Relaxed surfaces of SiZrSe (P4/nmm)

Miller indices refer to the conventional cell with roughly a = 3.6 Å, c = 8.3 Å. A slab's termination, or an adsorbate's site, needn't be the most stable one. Unless it was free, the lattice is the bulk crystal's, which may come from another functional.

A (001) slab (4 Se, 4 Si and 4 Zr atoms), relaxed in PBEsol:
12
Lattice="3.5902 0 0 0 3.5902 0 0 0 29.7011" pbc="T T F"
Se 2.693 2.693 7.445
Zr 0.898 0.898 8.546
Si 2.693 0.898 10.677
Si 0.898 2.693 10.677
Zr 2.693 2.693 12.826
Se 0.898 0.898 13.836
Se 2.693 2.693 15.865
Zr 0.898 0.898 16.875
Si 2.693 0.898 19.024
Si 0.898 2.693 19.024
Zr 2.693 2.693 21.155
Se 0.898 0.898 22.256

A (111) slab (10 Se, 10 Si and 10 Zr atoms), relaxed in PBEsol:
30
Lattice="5.0773 0 0 2.5386 8.7477 0 0 0 25.9018" pbc="T T F"
Se 2.539 2.561 7.558
Zr 5.077 1.718 7.78
Si 3.815 8.045 8.131
Si 6.34 8.045 8.131
Se 5.077 4.683 8.228
Zr 2.539 5.568 8.708
Zr 2.539 1.007 9.975
Se 5.077 1.993 10.325
Si 3.801 7.298 10.499
Si 6.353 7.298 10.499
Se 2.539 3.883 10.763
Zr 5.077 4.843 11.062
Zr 5.077 0.215 12.406
Se 2.539 1.199 12.667
Si 3.813 6.537 12.951
Si 6.341 6.537 12.951
Se 5.077 3.129 13.235
Zr 2.539 4.112 13.496
Zr 5.077 8.232 14.84
Se 5.077 0.444 15.138
Si 3.801 5.777 15.403
Si 6.353 5.777 15.403
Se 2.539 2.334 15.576
Zr 5.077 3.321 15.927
Zr 2.539 7.507 17.194
Se 5.077 8.392 17.673
Si 3.815 5.03 17.77
Si 6.34 5.03 17.77
Zr 2.539 2.61 18.122
Se 5.077 1.766 18.344

A (101) slab (10 Se, 10 Si and 10 Zr atoms), relaxed in PBEsol:
30
Lattice="3.5902 0 0 0 9.1086 0 0 0 30.6525" pbc="T T F"
Se 2.693 1.978 7.413
Si 2.693 7.244 7.905
Zr 0.898 0.344 8.664
Zr 2.693 4.614 8.759
Si 0.898 6.666 9.474
Se 0.898 3.014 9.966
Se 2.693 0.447 10.739
Si 2.693 5.925 11.199
Zr 2.693 3.244 12.014
Zr 0.898 7.919 12.028
Si 0.898 5.235 12.838
Se 0.898 1.594 13.252
Se 2.693 8.134 14.087
Si 2.693 4.508 14.51
Zr 2.693 1.817 15.311
Zr 0.898 6.495 15.342
Si 0.898 3.804 16.143
Se 0.898 0.177 16.565
Se 2.693 6.718 17.401
Si 2.693 3.077 17.815
Zr 2.693 0.393 18.624
Zr 0.898 5.068 18.638
Si 0.898 2.387 19.454
Se 0.898 7.865 19.913
Se 2.693 5.297 20.687
Si 2.693 1.646 21.179
Zr 0.898 3.698 21.894
Zr 2.693 7.968 21.988
Si 0.898 1.067 22.747
Se 0.898 6.334 23.24

A (212) slab (14 Se, 14 Si and 14 Zr atoms), relaxed in PBEsol:
42
Lattice="8.0279 0 0 1.6056 8.966 0 0 0 25.4751" pbc="T T F"
Se 8.453 7.258 7.41
Si 7.725 1.946 7.936
Zr 2.654 8.449 8.15
Zr 8.511 4.491 8.648
Si 1.995 2.139 8.688
Se 5.202 7.942 8.771
Se 2.899 5.608 8.873
Zr 6.007 0.119 9.367
Si 4.391 2.445 9.363
Si 6.809 2.742 10.07
Zr 5.183 5.043 10.128
Se 7.601 6.262 10.426
Se 1.956 8.416 10.6
Zr 2.819 0.665 10.912
Si 1.196 3.002 10.862
Zr 2.006 5.621 11.55
Si 3.618 3.281 11.607
Se 5.233 0.053 11.975
Se 4.418 6.855 11.959
Zr 7.609 1.313 12.423
Si 6.002 3.589 12.365
Si 8.449 3.886 13.11
Zr 6.841 6.163 13.052
Se 2.005 0.62 13.516
Se 9.217 7.422 13.5
Zr 4.416 1.854 13.925
Si 2.805 4.194 13.869
Si 5.227 4.473 14.613
Zr 3.603 6.811 14.563
Se 6.071 8.026 14.875
Se 6.849 1.213 15.05
Zr 1.24 2.433 15.347
Si 7.642 4.734 15.405
Si 2.031 5.031 16.112
Zr 8.443 7.356 16.108
Se 3.524 1.867 16.602
Se 2.826 8.499 16.704
Zr 5.939 2.984 16.827
Si 4.427 5.337 16.787
Zr 5.374 7.993 17.325
Si 6.725 5.53 17.539
Se 5.997 0.217 18.065

A (113) slab (12 Se, 12 Si and 12 Zr atoms), relaxed in PBEsol:
36
Lattice="5.0773 0 0 2.5386 11.3172 0 0 0 26.7709" pbc="T T F"
Se 5.077 3.181 7.56
Zr 2.539 3.805 8.326
Si 3.815 6.218 8.791
Si 6.34 6.218 8.791
Se 2.539 1.338 9.317
Zr 2.539 8.508 9.432
Se 5.077 9.279 9.544
Zr 5.077 2.135 10.039
Si 1.284 4.548 10.634
Si 3.794 4.548 10.634
Se 2.539 10.937 11.092
Zr 5.077 6.961 11.197
Zr 2.539 0.359 11.859
Se 2.539 7.69 11.867
Si 1.265 2.791 12.476
Si 3.812 2.791 12.476
Se 5.077 9.211 13.018
Zr 2.539 5.213 13.059
Zr 2.539 9.946 13.712
Se 5.077 5.949 13.753
Si 1.274 1.051 14.295
Si 3.803 1.051 14.295
Zr 5.077 3.484 14.912
Se 2.539 7.47 14.904
Zr 5.077 8.198 15.574
Se 2.539 4.223 15.679
Si 3.794 10.611 16.137
Si 6.361 10.611 16.137
Zr 2.539 1.708 16.732
Se 5.077 5.88 17.227
Zr 2.539 6.651 17.339
Se 5.077 2.504 17.454
Si 3.815 8.941 17.98
Si 6.34 8.941 17.98
Zr 5.077 0.038 18.445
Se 2.539 0.662 19.211

A (110) slab (20 Se, 20 Si and 20 Zr atoms), relaxed in PBEsol:
60
Lattice="5.0773 0 0 0 16.7424 0 0 0 27.6932" pbc="T T F"
Si 1.269 0 7.647
Si 3.808 0 7.647
Se 0 3.202 8.609
Se 2.539 5.342 8.573
Se 0 11.401 8.573
Se 2.539 13.54 8.609
Zr 2.539 2.198 8.822
Zr 0 14.544 8.822
Zr 0 6.117 9.003
Zr 2.539 10.626 9.003
Si 1.269 8.371 9.987
Si 3.808 8.371 9.987
Si 1.269 0 10.051
Si 3.808 0 10.051
Zr 0 2.184 11.275
Se 2.539 3.206 11.287
Zr 2.539 6.204 11.32
Zr 0 10.539 11.32
Se 0 13.537 11.287
Zr 2.539 14.558 11.275
Se 0 5.153 11.371
Se 2.539 11.589 11.371
Si 1.269 0 12.58
Si 3.808 0 12.58
Si 1.269 8.371 12.553
Si 3.808 8.371 12.553
Zr 2.539 2.149 13.824
Se 0 3.159 13.839
Se 2.539 13.584 13.839
Zr 0 14.593 13.824
Se 2.539 5.213 13.855
Zr 0 6.222 13.87
Zr 2.539 10.521 13.87
Se 0 11.53 13.855
Si 1.269 0 15.14
Si 3.808 0 15.14
Si 1.269 8.371 15.113
Si 3.808 8.371 15.113
Se 2.539 3.218 16.322
Se 0 13.524 16.322
Zr 0 2.168 16.373
Se 0 5.165 16.406
Zr 2.539 6.187 16.419
Zr 0 10.556 16.419
Se 2.539 11.577 16.406
Zr 2.539 14.575 16.373
Si 1.269 8.371 17.643
Si 3.808 8.371 17.643
Si 1.269 0 17.707
Si 3.808 0 17.707
Zr 2.539 2.255 18.69
Zr 0 14.488 18.69
Zr 0 6.173 18.871
Zr 2.539 10.569 18.871
Se 0 3.029 19.12
Se 2.539 5.169 19.084
Se 0 11.573 19.084
Se 2.539 13.713 19.12
Si 1.269 8.371 20.046
Si 3.808 8.371 20.046

A (313) slab (20 Se, 20 Si and 20 Zr atoms), relaxed in PBEsol:
60
Lattice="9.1086 0 0 -1.4151 11.2646 0 0 0 26.2854" pbc="T T F"
Se 0.526 9.808 7.429
Si 5.85 9.987 7.955
Zr 0.352 0.405 8.413
Se 0.494 6.329 8.448
Zr 3.204 10.183 8.73
Si 5.816 6.481 8.94
Si 6.662 0.808 9.022
Se 3.09 1.052 9.236
Zr 8.016 8.391 9.193
Se 0.407 2.903 9.384
Zr 3.189 6.736 9.753
Si 5.243 8.644 9.939
Si 5.938 2.993 9.97
Zr 7.948 5.014 10.2
Se 1.601 8.797 10.371
Zr 3.227 3.222 10.777
Se -0.925 10.672 10.755
Si 5.219 5.224 10.959
Si 4.528 10.866 11.057
Zr 7.973 1.575 11.352
Se 1.592 5.336 11.383
Se 8.133 7.301 11.681
Zr 1.81 11.11 11.786
Si 5.246 1.809 12.072
Si 4.497 7.417 12.09
Zr 6.478 9.372 12.416
Se 1.581 1.913 12.459
Se 8.129 3.913 12.71
Zr 1.815 7.658 12.868
Si 4.517 3.997 13.131
Si 3.794 9.634 13.155
Zr 6.497 5.973 13.417
Se 0.182 9.718 13.575
Se 8.146 0.453 13.827
Zr 1.834 4.259 13.869
Si 4.481 0.557 14.213
Si 3.815 6.213 14.196
Zr 6.502 2.521 14.499
Se 0.179 6.33 14.605
Zr 1.754 0.791 14.933
Se 6.72 8.295 14.902
Si 3.784 2.764 15.228
Si 3.093 8.407 15.326
Se 0.128 2.959 15.53
Zr 5.084 10.408 15.508
Se 6.711 4.834 15.914
Zr 0.364 8.617 16.085
Si 3.069 4.987 16.347
Si 2.373 10.638 16.316
Zr 5.122 6.895 16.532
Se -1.204 10.728 16.901
Se 6.637 1.314 17.049
Zr 0.296 5.24 17.092
Si 3.065 1.558 17.263
Si 2.495 7.15 17.346
Zr 5.108 3.448 17.555
Se 7.818 7.302 17.837
Zr 0.266 1.961 17.872
Si 2.461 3.643 18.331
Se 7.786 3.823 18.856

A (201) slab (12 Se, 12 Si and 12 Zr atoms), relaxed in PBEsol:
36
Lattice="3.5902 0 0 0 17.123 0 0 0 25.5311" pbc="T T F"
Si 2.693 16.9 7.729
Se 2.693 11.774 7.986
Zr 0.898 1.852 8.303
Se 0.898 4.678 8.321
Zr 2.693 14.37 8.978
Si 2.693 8.144 9.132
Si 0.898 16.504 9.376
Zr 0.898 10.353 9.533
Se 2.693 2.459 10.128
Zr 2.693 5.49 10.228
Se 0.898 13.099 10.482
Si 0.898 7.71 10.723
Si 2.693 16.105 11.208
Se 2.693 10.796 11.563
Zr 0.898 1.078 11.663
Se 0.898 4.237 11.945
Zr 2.693 13.651 12.467
Si 2.693 7.304 12.556
Si 0.898 15.746 12.975
Zr 0.898 9.399 13.064
Se 2.693 1.69 13.587
Zr 2.693 4.849 13.868
Se 0.898 12.254 13.968
Si 0.898 6.945 14.323
Si 2.693 15.34 14.808
Se 2.693 9.951 15.049
Zr 0.898 0.437 15.303
Se 0.898 3.468 15.403
Zr 2.693 12.697 15.998
Si 2.693 6.546 16.155
Si 0.898 14.906 16.399
Zr 0.898 8.68 16.554
Se 2.693 1.249 17.21
Zr 2.693 4.075 17.228
Se 0.898 11.276 17.545
Si 0.898 6.15 17.802

A (312) slab (20 Se, 20 Si and 20 Zr atoms), relaxed in PBEsol:
60
Lattice="9.7906 0 0 4.5246 10.058 0 0 0 26.4916" pbc="T T F"
Se 7.024 0.43 7.399
Si 0.74 1.636 8.383
Si 8.001 6.75 8.425
Zr 9.132 9.187 8.444
Se 5.712 3.627 8.468
Zr 13.59 9.253 8.525
Se 11.218 7.697 9.064
Si 6.502 9.812 9.325
Zr 7.848 2.246 9.381
Si 9.127 4.799 9.407
Zr 3.206 2.286 9.454
Se 4.464 6.852 9.482
Se 5.356 0.879 10.26
Si 10.448 2.943 10.443
Zr 6.573 5.364 10.423
Zr 11.633 5.493 10.539
Si 7.821 7.93 10.513
Se 12.87 10.02 10.852
Se 4.015 4.051 11.29
Si 1.976 1.026 11.575
Si 9.115 6.058 11.578
Zr 5.293 8.525 11.594
Zr 10.338 8.611 11.606
Se 7.07 3.068 11.865
Se 12.522 7.196 12.428
Zr 4.487 1.709 12.69
Zr 9.267 1.674 12.723
Si 10.45 4.206 12.717
Si 7.806 9.226 12.708
Se 5.775 6.206 12.916
Se 6.649 0.299 13.576
Si 1.973 2.299 13.775
Zr 3.156 4.831 13.768
Zr 7.936 4.796 13.801
Si 9.142 7.337 13.784
Se 4.426 9.366 14.063
Se 5.353 3.437 14.627
Si 3.309 0.447 14.914
Si 10.448 5.479 14.917
Zr 6.61 7.952 14.886
Zr 11.656 8.038 14.897
Se 8.409 2.454 15.201
Se 4.078 6.543 15.64
Zr 0.79 1.011 15.952
Si 1.975 3.562 16.049
Si 9.127 8.633 15.979
Zr 5.851 1.141 16.068
Se 7.068 5.626 16.232
Zr 9.217 4.219 17.038
Se 12.484 9.711 17.01
Si 3.297 1.706 17.085
Zr 4.575 4.258 17.111
Si 10.446 6.751 17.167
Se 5.73 8.866 17.427
Se 6.712 2.878 18.023
Zr 3.358 7.309 17.966
Zr 7.816 7.376 18.048
Si 11.684 4.869 18.109
Si 8.948 9.813 18.067
Se 5.4 6.074 19.093

A (211) slab (14 Se, 14 Si and 14 Zr atoms), relaxed in PBEsol:
42
Lattice="8.0279 0 0 -3.2112 8.5238 0 0 0 25.6339" pbc="T T F"
Se 3.653 6.054 7.365
Si 5.261 0.998 7.819
Zr 3.717 3.176 8.194
Zr -2.155 7.092 8.31
Si 7.621 0.971 8.519
Se 6.108 4.225 8.586
Se 0.369 6.44 8.878
Si 1.999 1.149 9.152
Zr 2.777 7.501 9.618
Zr 0.381 3.416 9.708
Si 4.415 1.291 10.056
Se 2.789 4.552 10.237
Se 5.177 6.65 10.733
Si 6.82 1.434 10.84
Zr 5.217 3.728 11.237
Zr -0.403 7.814 11.219
Si 1.203 1.573 11.62
Se -0.4 4.872 11.83
Se 2.008 7.007 12.184
Si 3.602 1.724 12.427
Zr 2.028 3.995 12.78
Zr 4.394 8.158 12.854
Si 6.032 1.906 13.207
Se 4.415 5.146 13.45
Se -1.206 7.281 13.804
Si 0.403 2.056 14.014
Zr -1.203 4.339 14.415
Zr 1.205 8.425 14.397
Si 2.813 2.195 14.794
Se 1.245 5.503 14.901
Se 3.633 7.601 15.397
Si 5.218 2.338 15.578
Zr 1.224 0.213 15.926
Zr 3.645 4.652 16.016
Si -0.394 2.481 16.482
Se -1.975 5.713 16.756
Se 0.315 7.928 17.048
Si 2.012 2.659 17.115
Zr 0.549 5.061 17.324
Zr 5.917 0.453 17.44
Si 4.373 2.631 17.815
Se 2.769 6.099 18.269
